Relaxed structures: I4/mmm Ca4Bi2O(001) on I4/mmm Ca4As2O(001)

1 cell of Ca4Bi2O(001) on 1 of Ca4As2O(001), with [100] along [010]; the film is strained by −4.1% and −4.1% in the plane and +2.4% along its normal. The learned potential PET-MAD placed the film on the substrate, for up to three pairs of terminations. DFT then relaxed up to 6 Å on each side of the interface, with the rest of the substrate held and the rest of the film rigid, and the same atoms of each slab alone.

The interface (6 As, 6 Bi, 24 Ca and 6 O atoms), relaxed in r2SCAN+rVV10:
42
Lattice="4.5304 0 0 0 4.5304 0 0 0 60.48" pbc="T T F"
Ca 0.002 0.004 7.554
As 2.263 2.263 7.96
O 4.53 4.529 10.025
Ca 2.263 0 10.072
Ca 4.527 2.265 10.074
As 2.265 2.265 12.172
Ca 0 0 12.701
Ca 2.265 2.265 15.117
As 0 0 15.646
Ca 2.265 0 17.749
Ca 0 2.265 17.749
O 2.265 2.265 17.749
As 0 0 19.851
Ca 2.265 2.265 20.381
Ca 0 0 22.796
As 2.265 2.265 23.325
O 0 0 25.431
Ca 2.266 0 25.416
Ca 0 2.265 25.416
As 2.266 2.265 27.529
Ca 0.001 4.53 27.986
Ca 2.267 2.264 30.526
Bi 0.003 4.529 31.148
Ca 0.003 2.263 33.527
Ca 2.268 4.529 33.527
O 2.268 2.263 33.634
Bi 0.003 4.528 35.873
Ca 2.267 2.263 36.304
Ca 0.002 4.528 39.117
Bi 2.268 2.263 39.55
Ca 0.004 2.263 41.923
O 0.002 4.529 41.926
Ca 2.267 4.529 41.926
Bi 2.268 2.263 44.301
Ca 0.002 4.529 44.731
Ca 2.267 2.263 47.544
Bi 0.003 4.528 47.978
Ca 0.001 2.263 50.37
Ca 2.266 4.526 50.368
O 2.266 2.261 50.465
Bi 4.529 4.527 52.793
Ca 2.265 2.263 52.992

The strained slab of I4/mmm Ca4Bi2O(001) alone (6 Bi, 12 Ca and 3 O atoms), relaxed in r2SCAN+rVV10:
21
Lattice="4.5304 0 0 0 4.5304 0 0 0 35.84" pbc="T T F"
Ca 2.268 2.261 6.825
Bi 0.003 4.526 7.057
O 2.269 2.261 9.369
Ca 0.004 2.261 9.457
Ca 2.27 4.526 9.459
Bi 0.005 4.526 11.869
Ca 2.27 2.261 12.3
Ca 0.004 4.526 15.113
Bi 2.27 2.261 15.546
Ca 0.007 2.26 17.919
O 0.005 4.526 17.922
Ca 2.27 4.526 17.922
Bi 2.27 2.26 20.297
Ca 0.005 4.526 20.728
Ca 2.269 2.261 23.541
Bi 0.005 4.526 23.974
Ca 0.004 2.261 26.366
Ca 2.269 4.524 26.364
O 2.269 2.259 26.461
Bi 0.001 4.525 28.789
Ca 2.267 2.26 28.988
